Relaxed surfaces of Ta3Ge (Cmcm)

Miller indices refer to the conventional cell with roughly a = 3.4 Å, b = 18.5 Å, c = 4.3 Å. A slab's termination, or an adsorbate's site, needn't be the most stable one. Unless it was free, the lattice is the bulk crystal's, which may come from another functional.

A (010) slab (4 Ge and 12 Ta atoms), relaxed in PBEsol:
16
Lattice="3.3876 0 0 0 4.2847 0 0 0 31.6171" pbc="T T F"
Ta 0 1.071 7.677
Ge 1.694 3.214 7.796
Ta 1.694 1.071 9.826
Ta 0 3.214 10.008
Ta 0 1.071 12.176
Ta 1.694 3.214 12.368
Ge 1.694 1.071 14.258
Ta 0 3.214 14.728
Ta 1.694 1.071 16.889
Ge 0 3.214 17.359
Ta 0 1.071 19.25
Ta 1.694 3.214 19.441
Ta 1.694 1.071 21.61
Ta 0 3.214 21.791
Ge 0 1.071 23.821
Ta 1.694 3.214 23.94
